Relaxed structures: Pca21 HfO2(100) on I-42d SiO2(110)

1 cell of HfO2(100) on 1 of SiO2(110), with [001] along [1-11]; the film is strained by +2.7% and −2.8% in the plane and +0.3% along its normal. The learned potential PET-MAD placed the film on the substrate, for up to three pairs of terminations. DFT then relaxed up to 6 Å on each side of the interface, with the rest of the substrate held and the rest of the film rigid, and the same atoms of each slab alone.

The interface (14 Hf, 50 O and 11 Si atoms), relaxed in r2SCAN+rVV10:
75
Lattice="5.025 0 0 -0.2748 5.0174 0 0 0 50.4" pbc="T T F"
O 0.726 2.079 6.813
Si 1.906 2.477 7.668
O 2.495 3.944 7.947
O 2.734 1.488 8.635
Si 2.254 4.988 9.158
O 0.75 4.742 9.689
O 3.265 4.736 10.385
Si 0.012 0 10.911
O 0.188 1.528 11.399
O 0.05 4.034 12.15
Si -0.137 2.509 12.641
O 3.375 2.238 13.132
O 0.863 2.238 13.877
Si 2.375 2.509 14.368
O 2.563 4.034 14.859
O 2.7 1.525 15.605
Si 2.513 0 16.096
O 0.725 4.747 16.587
O 3.238 4.747 17.332
Si 0 0 17.823
O 0.188 1.525 18.314
O 0.05 4.034 19.059
Si -0.137 2.509 19.55
O 3.377 2.219 20.04
O 0.863 2.253 20.788
Si 2.378 2.497 21.281
O 2.575 4.019 21.773
O 2.678 1.504 22.511
Si 3.104 0.028 22.987
O 4.391 5.005 23.385
O 1.857 4.648 24.25
Si 0.635 0.157 24.655
O 0.505 1.601 25.35
O 3.033 2.055 25.744
O -0.124 4.25 25.903
Hf 1.577 2.996 26.587
Hf 4.094 0.891 26.928
O 2.186 4.743 27.396
O 0.342 2.17 27.993
O 2.836 2.072 28.276
O 4.662 4.772 28.663
Hf 1.652 0.686 29.254
Hf 4.087 3.082 29.594
O 2.233 4.079 30.091
O 0.375 1.712 30.604
O 2.884 1.721 30.85
O 4.747 4.068 31.345
Hf 1.578 3.066 31.852
Hf 4.199 0.73 32.193
O 2.159 4.769 32.75
O 0.369 2.109 33.266
O 2.881 2.111 33.42
O 4.672 4.768 33.935
Hf 1.687 0.731 34.491
Hf 4.092 3.066 34.834
O 2.237 4.07 35.342
O 0.376 1.71 35.864
O 2.888 1.71 36.058
O 4.747 4.068 36.581
Hf 1.578 3.066 37.088
Hf 4.199 0.73 37.429
O 2.159 4.769 37.986
O 0.356 2.104 38.45
O 2.869 2.098 38.75
O 4.732 4.737 39.146
Hf 1.662 0.716 39.773
Hf 4.079 3.096 40.077
O 2.411 4.231 40.69
O 0.367 1.796 40.979
O 2.879 1.836 41.541
O -0.045 4.211 41.777
Hf 1.503 3.115 42.47
Hf 4.194 0.668 42.584
O 2.619 4.434 43.447
O 0.375 1.862 43.581

The strained slab of Pca21 HfO2(100) alone (14 Hf and 28 O atoms), relaxed in r2SCAN+rVV10:
42
Lattice="5.025 0 0 -0.2748 5.0174 0 0 0 32" pbc="T T F"
O 2.943 1.917 7.068
O 0.069 4.405 7.212
Hf 1.544 3.142 7.842
Hf 4.152 0.697 8.171
O 2.37 4.566 8.855
O 0.488 2.004 9.059
O 3.01 1.919 9.678
O -0.222 4.668 9.964
Hf 1.704 0.692 10.598
Hf 4.06 3.094 10.937
O 2.28 4.087 11.471
O 0.378 1.738 11.879
O 2.872 1.722 12.247
O 4.747 4.074 12.705
Hf 1.578 3.071 13.212
Hf 4.199 0.736 13.553
O 2.159 4.774 14.11
O 0.369 2.114 14.626
O 2.881 2.116 14.781
O 4.672 4.773 15.296
Hf 1.687 0.736 15.851
Hf 4.092 3.071 16.195
O 2.237 4.076 16.702
O 0.376 1.715 17.224
O 2.888 1.716 17.419
O 4.747 4.074 17.941
Hf 1.578 3.071 18.448
Hf 4.199 0.736 18.79
O 2.159 4.774 19.346
O 0.356 2.109 19.81
O 2.869 2.103 20.11
O 4.732 4.743 20.506
Hf 1.662 0.721 21.133
Hf 4.079 3.102 21.437
O 2.411 4.236 22.05
O 0.367 1.802 22.339
O 2.878 1.842 22.901
O -0.045 4.216 23.138
Hf 1.503 3.121 23.83
Hf 4.194 0.674 23.945
O 2.619 4.439 24.807
O 0.375 1.867 24.942
